Relaxed point defects in Mg2CdSeS2 (Cmc21)

Each is one defect in a periodic cell, named by the atoms that it adds and removes. Nearby atoms may have rearranged, and its site needn't be the most stable one. Unless it was free, the lattice is the bulk crystal's, which may come from another functional.

As in place of one S atom (AsCd8Mg16S15Se8, charge +3), relaxed in r2SCAN+rVV10:
48
Lattice="0 -7.112 6.6439 0 -7.112 -6.6439 12.3793 0 0" pbc="T T T"
As 0.083 -6.293 -5.08
S 10.238 -6.155 -4.396
S 8.316 -9.567 -4.248
S 4.059 -9.413 -4.207
Se 6.358 -5.877 -4.172
Se 12.376 -9.428 -3.923
Cd 6.253 -8.389 -3.391
Mg 8.458 -4.644 -3.359
Mg 10.133 -8.374 -3.258
Cd 0.267 -4.597 -3.091
Mg 4.634 -4.477 -3.071
Mg 2.182 -8.687 -2.985
S 4.096 -11.712 -0.934
S 8.262 -11.74 -0.939
S 10.238 -8.243 -0.852
S 8.405 -4.712 -0.947
S 10.224 -1.242 -0.893
Se 6.192 -8.369 -0.779
S 4.062 -4.694 -0.779
Se 6.203 -1.288 -0.818
S 2.15 -1.159 -0.842
S 2.161 -8.223 -0.668
Se 12.328 -11.956 -0.482
Se 0.075 -4.811 -0.525
Mg 9.974 -13.197 -0.23
Cd 6.171 -12.973 -0.186
Cd 6.286 -5.844 -0.145
Mg 8.329 -9.499 -0.009
Cd 12.337 -9.295 0.03
Mg 10.212 -5.985 0.022
Mg 8.317 -2.465 -0.029
Mg 4.072 -2.364 0.007
Cd 12.376 -2.187 0.009
Mg 4.106 -9.516 0.061
Mg 2.243 -5.959 0.202
S 8.347 -9.534 2.411
S 4.078 -9.577 2.475
S 10.169 -6.012 2.478
Se 6.221 -5.858 2.476
Se 12.375 -9.305 2.638
S 2.212 -5.95 2.757
Cd 12.296 -4.895 2.911
Cd 6.232 -8.36 3.189
Mg 10.171 -8.282 3.341
Mg 8.295 -4.681 3.292
Mg 4.253 -4.559 3.278
Mg 2.205 -8.381 3.366
Mg 2.17 -5.927 5.407

As in place of one S atom (AsCd8Mg16S15Se8, charge +2, atomic moments summing to 0.5 μB), relaxed in r2SCAN+rVV10:
48
Lattice="0 -7.112 6.6439 0 -7.112 -6.6439 12.3793 0 0" pbc="T T T"
S 9.846 -6.112 -4.378
Cd 11.932 -4.82 -4.42
S 8.313 -9.574 -4.225
S 4.018 -9.381 -4.08
Se 0.029 -9.347 -4.146
Se 5.97 -5.823 -4.052
Cd 6.263 -8.345 -3.376
Mg 10.181 -8.3 -3.386
Mg 8.158 -4.688 -3.36
Mg 2.113 -8.378 -3.051
As 1.471 -5.493 -2.86
Mg 4.082 -4.598 -2.881
S 10.244 -8.268 -0.954
S 10.264 -1.243 -0.959
S 4.107 -11.765 -0.889
S 8.3 -11.794 -0.943
S 8.458 -4.694 -0.941
S 2.218 -1.222 -0.875
Se 0.335 -4.939 -0.81
Se 12.307 -11.941 -0.654
Se 6.223 -8.389 -0.744
Se 6.25 -1.257 -0.747
S 2.232 -8.231 -0.648
S 4.226 -4.656 -0.481
Mg 10.054 -13.208 -0.157
Cd 0.048 -2.24 -0.181
Cd 6.207 -12.948 -0.067
Cd 12.375 -9.282 -0.116
Mg 10.305 -6.008 -0.13
Mg 8.359 -9.546 -0.031
Cd 6.42 -5.882 -0.033
Mg 8.361 -2.453 -0.008
Mg 4.14 -9.576 0.098
Mg 4.14 -2.319 0.149
Mg 2.405 -6 0.36
S 10.264 -5.964 2.338
S 8.323 -9.548 2.403
S 4.074 -9.62 2.527
Se 12.338 -9.363 2.533
Se 6.225 -5.891 2.585
S 2.161 -5.96 2.833
Cd 12.267 -4.758 3.216
Mg 2.175 -8.418 3.33
Cd 6.209 -8.419 3.256
Mg 10.167 -8.249 3.253
Mg 8.349 -4.717 3.274
Mg 4.213 -4.565 3.321
Mg 2.148 -5.961 5.514

As in place of one S atom (AsCd16Mg32S31Se16, charge -1), relaxed in r2SCAN+rVV10:
96
Lattice="0 -14.2241 0 -12.3793 -7.112 0 0 -7.112 -13.2878" pbc="T T T"
Mg -8.341 -23.79 -13.273
Mg -2.132 -20.204 -13.273
Mg -4.026 -16.651 -13.28
Mg -8.353 -16.645 -13.271
Mg -4.017 -9.54 -13.283
As -10.125 -13.135 -10.866
S -2.139 -13.103 -10.853
S -8.286 -23.712 -10.833
S -10.206 -20.23 -10.844
S -2.173 -20.192 -10.843
S -8.313 -16.717 -10.833
S -4.049 -16.635 -10.84
S -3.999 -9.529 -10.841
Se -6.161 -20.052 -10.744
Se -0.018 -16.498 -10.729
Se -6.116 -12.919 -10.722
Se 0 -9.446 -10.733
Cd -12.266 -26.262 -10.138
Cd -6.142 -22.606 -10.081
Cd -12.365 -19.107 -10.083
Cd -6.216 -15.485 -10.097
Mg -10.226 -22.514 -9.978
Mg -8.322 -18.966 -9.96
Mg -4.016 -18.909 -9.969
Mg -2.152 -15.373 -9.975
Mg -3.98 -11.799 -9.959
Mg -2.118 -8.233 -9.977
Mg -10.206 -15.425 -9.925
Mg -8.292 -11.771 -9.918
S -10.212 -22.489 -7.523
S -8.321 -18.941 -7.513
S -4.022 -18.922 -7.521
S -10.218 -15.419 -7.464
S -2.148 -15.37 -7.527
S -8.288 -11.794 -7.455
S -4.01 -11.809 -7.511
S -2.143 -8.256 -7.522
Se -12.369 -19.088 -7.415
Se -6.174 -15.518 -7.424
Se -6.163 -8.405 -7.417
Se -0.014 -4.852 -7.407
Cd -12.372 -23.641 -6.777
Cd -6.161 -20.069 -6.763
Cd -0.002 -9.406 -6.75
Mg -10.212 -20.216 -6.651
Mg -10.218 -13.095 -6.701
Cd -6.159 -12.958 -6.74
Mg -8.319 -16.662 -6.635
Mg -4.021 -16.65 -6.644
Mg -2.141 -13.105 -6.646
Mg -8.322 -9.524 -6.631
Mg -4.014 -9.535 -6.635
Mg -2.138 -5.978 -6.636
S -10.213 -20.206 -4.215
S -4.024 -16.652 -4.195
S -8.32 -16.642 -4.197
S -10.209 -13.097 -4.225
S -2.156 -13.104 -4.208
S -8.316 -9.534 -4.193
S -4.028 -9.538 -4.188
S -2.148 -5.987 -4.185
Se -12.375 -16.493 -4.097
Se -6.171 -12.953 -4.076
Se -6.164 -5.841 -4.109
Se 0 -2.278 -4.112
Cd -12.359 -11.959 -3.451
Cd 0 -11.954 -3.462
Mg -8.32 -18.925 -3.354
Cd -6.172 -15.515 -3.415
Cd -6.176 -8.394 -3.407
Mg -10.219 -8.269 -3.354
Mg -10.211 -15.366 -3.325
Mg -2.142 -15.372 -3.312
Mg -8.339 -11.817 -3.326
Mg -4.019 -11.815 -3.312
Mg -2.146 -8.259 -3.308
Mg -4.022 -4.701 -3.31
S -8.303 -18.915 -0.942
S -10.214 -15.381 -0.877
S -2.133 -15.375 -0.869
S -8.331 -11.818 -0.878
S -4.025 -11.816 -0.872
S -10.219 -8.298 -0.94
S -2.14 -8.266 -0.87
S -4.03 -4.707 -0.87
Se -6.179 -15.523 -0.762
Se -12.364 -11.963 -0.789
Se -0.007 -11.955 -0.829
Se -6.185 -8.397 -0.755
Cd -12.363 -16.532 -0.08
Cd -6.179 -12.956 -0.111
Cd -12.347 -9.39 -0.091
Mg -10.204 -5.994 -0.06
Cd -6.203 -5.826 -0.078
Mg -10.213 -13.104 0
Mg -2.14 -5.986 -0.005

As in place of one S atom (AsCd16Mg32S31Se16, atomic moments summing to 0.5 μB), relaxed in r2SCAN+rVV10:
96
Lattice="0 -14.2241 0 -12.3793 -7.112 0 0 -7.112 -13.2878" pbc="T T T"
Mg -8.335 -23.788 -13.272
Mg -10.203 -20.203 -13.284
Mg -2.141 -20.196 -13.283
Mg -4.009 -9.536 -13.283
As -10.274 -13.14 -10.972
S -8.331 -23.832 -10.819
S -10.195 -20.212 -10.838
S -2.155 -20.178 -10.844
S -8.25 -16.715 -10.846
S -3.995 -16.644 -10.845
S -2.105 -13.046 -10.843
S -3.975 -9.532 -10.84
Se -6.156 -20.101 -10.74
Se -0.003 -16.46 -10.739
Se -12.272 -16.41 -10.745
Se -6.138 -12.959 -10.746
Cd -12.356 -26.149 -10.076
Cd -6.16 -22.664 -10.091
Cd -12.326 -19.006 -10.109
Cd -6.136 -15.524 -10.074
Mg -10.208 -22.499 -9.97
Mg -8.294 -18.974 -9.959
Mg -4.023 -18.919 -9.963
Mg -2.132 -15.329 -9.972
Mg -3.994 -11.8 -9.962
Mg -2.103 -8.221 -9.968
Mg -10.043 -15.463 -9.832
Mg -8.237 -11.854 -9.841
S -10.201 -22.487 -7.523
S -8.307 -18.929 -7.516
S -4.013 -18.924 -7.52
S -2.133 -15.363 -7.531
S -4.018 -11.811 -7.521
S -2.126 -8.253 -7.523
Se -12.352 -19.058 -7.445
Se -6.157 -15.521 -7.417
S -10.18 -15.397 -7.429
Se -12.373 -11.96 -7.395
S -8.302 -11.836 -7.436
Se -6.16 -8.416 -7.435
Cd -12.364 -23.625 -6.776
Cd -6.154 -20.078 -6.769
Mg -10.201 -20.204 -6.664
Cd -12.37 -16.506 -6.737
Mg -2.128 -13.09 -6.669
Cd -6.134 -12.973 -6.711
Mg -8.285 -16.67 -6.597
Mg -4 -16.651 -6.639
Mg -10.225 -13.095 -6.613
Mg -8.314 -9.532 -6.645
Mg -4.004 -9.536 -6.643
Mg -2.136 -5.979 -6.63
S -10.211 -20.197 -4.219
S -8.307 -16.639 -4.169
S -4.016 -16.647 -4.194
S -10.212 -13.088 -4.168
S -2.152 -13.097 -4.232
S -8.303 -9.541 -4.213
S -4.012 -9.535 -4.2
S -2.137 -5.978 -4.184
Se -12.36 -16.475 -4.094
Se -6.166 -12.955 -4.065
Se -6.157 -5.843 -4.115
Se 0.001 -2.277 -4.118
Cd -0.007 -11.94 -3.505
Mg -8.308 -18.928 -3.359
Cd -6.155 -15.516 -3.398
Cd -12.367 -11.944 -3.427
Cd -6.164 -8.399 -3.432
Mg -10.209 -8.274 -3.397
Mg -10.197 -15.367 -3.299
Mg -2.137 -15.36 -3.323
Mg -8.325 -11.808 -3.312
Mg -4.009 -11.809 -3.319
Mg -2.141 -8.25 -3.309
Mg -4.016 -4.698 -3.316
S -10.2 -8.309 -0.97
S -8.305 -18.921 -0.927
S -10.205 -15.375 -0.854
S -2.131 -15.364 -0.875
Se -0.034 -11.934 -0.866
S -8.322 -11.81 -0.87
S -4.028 -11.812 -0.877
S -2.136 -8.245 -0.868
S -4.027 -4.699 -0.873
Se -12.36 -11.945 -0.763
Se -6.169 -8.405 -0.776
Se -6.177 -15.524 -0.743
Mg -10.243 -20.22 -0.235
Cd -12.366 -16.512 -0.101
Cd -6.174 -12.95 -0.111
Cd -12.346 -9.372 -0.128
Cd -6.183 -5.843 -0.121
Mg -8.329 -9.528 -0.004
Mg -4.012 -9.536 0
Mg -2.138 -5.969 0.001

Li in place of one Cd atom (Cd7LiMg16S16Se8, charge +1), loosely relaxed in r2SCAN+rVV10:
48
Lattice="0 -7.112 6.6439 0 -7.112 -6.6439 12.3793 0 0" pbc="T T T"
S 4.055 -9.629 -4.21
S 8.323 -9.629 -4.21
S 2.203 -6.016 -4.161
S 10.177 -6.015 -4.161
Se 6.19 -5.864 -4.142
Se 0 -9.435 -3.905
Li 0.001 -5.421 -3.782
Cd 6.189 -8.427 -3.463
Mg 10.103 -8.254 -3.351
Mg 4.056 -4.711 -3.352
Mg 8.324 -4.712 -3.351
Mg 2.276 -8.255 -3.35
Se 0.001 -4.3 -1.115
S 4.038 -11.737 -0.937
S 8.342 -11.737 -0.937
Cd -0.001 -9.402 -0.855
S 2.157 -8.16 -0.881
S 10.221 -8.159 -0.883
S 4.077 -4.619 -0.904
S 8.304 -4.618 -0.903
Se 6.19 -8.354 -0.804
Se 6.189 -1.214 -0.819
S 2.197 -1.025 -0.78
S 10.184 -1.025 -0.779
Se 0.001 -11.963 -0.688
Cd 6.19 -12.882 -0.153
Mg 2.184 -5.849 -0.127
Cd 6.19 -5.816 -0.114
Mg 10.197 -5.849 -0.126
Mg 4.046 -9.485 -0.013
Mg 8.334 -9.485 -0.013
Mg 4.083 -2.363 0.012
Mg 8.296 -2.363 0.013
Mg 2.253 -12.986 0.09
Mg 10.127 -12.986 0.09
Cd 0.001 -1.873 0.136
S 2.056 -6.111 2.346
S 10.324 -6.111 2.348
S 4.004 -9.537 2.43
S 8.378 -9.539 2.429
Se 6.19 -5.877 2.528
Cd 6.192 -8.427 3.17
Cd 0.001 -4.953 3.286
Mg 3.989 -4.804 3.267
Mg 8.391 -4.803 3.267
Se 0.001 -10.102 3.444
Mg 2.145 -8.362 3.448
Mg 10.236 -8.363 3.45

Li in place of one Cd atom (Cd15LiMg32S32Se16, charge -1), relaxed in r2SCAN+rVV10:
96
Lattice="0 -14.2241 0 -12.3793 -7.112 0 0 -7.112 -13.2878" pbc="T T T"
Mg -8.356 -23.764 -13.286
Mg -4.023 -16.652 -13.286
Mg -8.35 -16.644 -13.286
Mg -2.139 -20.2 -13.243
Mg -10.24 -13.088 -13.243
S -10.22 -20.207 -10.851
S -2.159 -13.095 -10.851
S -8.339 -23.749 -10.846
S -2.099 -20.176 -10.839
S -8.348 -16.642 -10.843
S -4.039 -16.638 -10.846
S -10.279 -13.064 -10.838
S -4.031 -9.531 -10.844
Se 0 -9.4 -10.751
Se -6.179 -20.041 -10.738
Se 0 -16.594 -10.702
Se -6.2 -12.929 -10.738
Cd -6.189 -22.613 -10.094
Li 0.001 -19.112 -10.146
Cd -6.19 -15.501 -10.094
Cd 0 -11.961 -10.099
Mg -10.276 -22.506 -9.994
Mg -8.344 -18.92 -9.974
Mg -3.97 -18.936 -9.988
Mg -2.102 -15.394 -9.993
Mg -10.232 -15.312 -9.994
Mg -8.408 -11.824 -9.988
Mg -4.034 -11.808 -9.974
Mg -2.146 -8.199 -9.994
Se 0.001 -4.876 -7.555
S -10.231 -22.479 -7.536
S -8.34 -18.924 -7.525
S -4.035 -18.927 -7.529
S -10.219 -15.366 -7.536
S -2.146 -15.367 -7.536
S -8.342 -11.814 -7.528
S -4.037 -11.812 -7.525
S -2.158 -8.254 -7.536
Se -6.186 -15.516 -7.427
Se 0.001 -11.953 -7.436
Se -6.191 -8.404 -7.427
Cd -6.178 -20.06 -6.771
Cd 0.001 -16.589 -6.822
Cd -12.378 -16.492 -6.79
Cd -6.198 -12.949 -6.771
Mg -10.228 -20.211 -6.662
Mg -8.347 -16.642 -6.655
Mg -4.021 -16.65 -6.662
Mg -10.275 -13.067 -6.684
Mg -2.149 -13.099 -6.662
Mg -8.356 -9.537 -6.662
Mg -4.03 -9.53 -6.655
Mg -2.102 -5.955 -6.684
S -10.224 -20.203 -4.217
S -8.342 -16.646 -4.205
S -4.036 -16.645 -4.208
S -10.224 -13.091 -4.219
S -2.155 -13.091 -4.217
S -8.342 -9.532 -4.208
S -4.036 -9.534 -4.205
S -2.154 -5.979 -4.219
Se -6.188 -12.941 -4.104
Se 0 -9.386 -4.128
Se -6.191 -5.829 -4.103
Se 0 -2.272 -4.133
Cd 0.001 -4.834 -3.468
Cd -6.189 -15.507 -3.438
Cd 0 -11.949 -3.443
Cd -6.189 -8.395 -3.438
Mg -8.351 -18.923 -3.322
Mg -10.231 -15.364 -3.33
Mg -2.145 -15.366 -3.331
Mg -8.35 -11.811 -3.329
Mg -4.028 -11.811 -3.322
Mg -10.233 -8.254 -3.331
Mg -2.148 -8.251 -3.33
Mg -4.029 -4.7 -3.33
S -8.348 -18.929 -0.881
S -10.233 -15.372 -0.888
S -2.151 -15.364 -0.887
S -8.341 -11.813 -0.881
S -4.03 -11.817 -0.881
S -10.227 -8.252 -0.887
S -2.145 -8.26 -0.888
S -4.037 -4.701 -0.881
Se -6.192 -15.514 -0.778
Se 0.001 -11.953 -0.808
Se -6.187 -8.402 -0.778
Se 0.001 -4.845 -0.799
Cd -6.181 -12.947 -0.104
Cd -6.197 -5.835 -0.104
Cd 0.001 -2.281 -0.115
Mg -10.228 -13.098 -0.006
Cd 0.001 -9.403 -0.032
Mg -2.15 -5.986 -0.006
Mg -4.028 -2.42 0.001
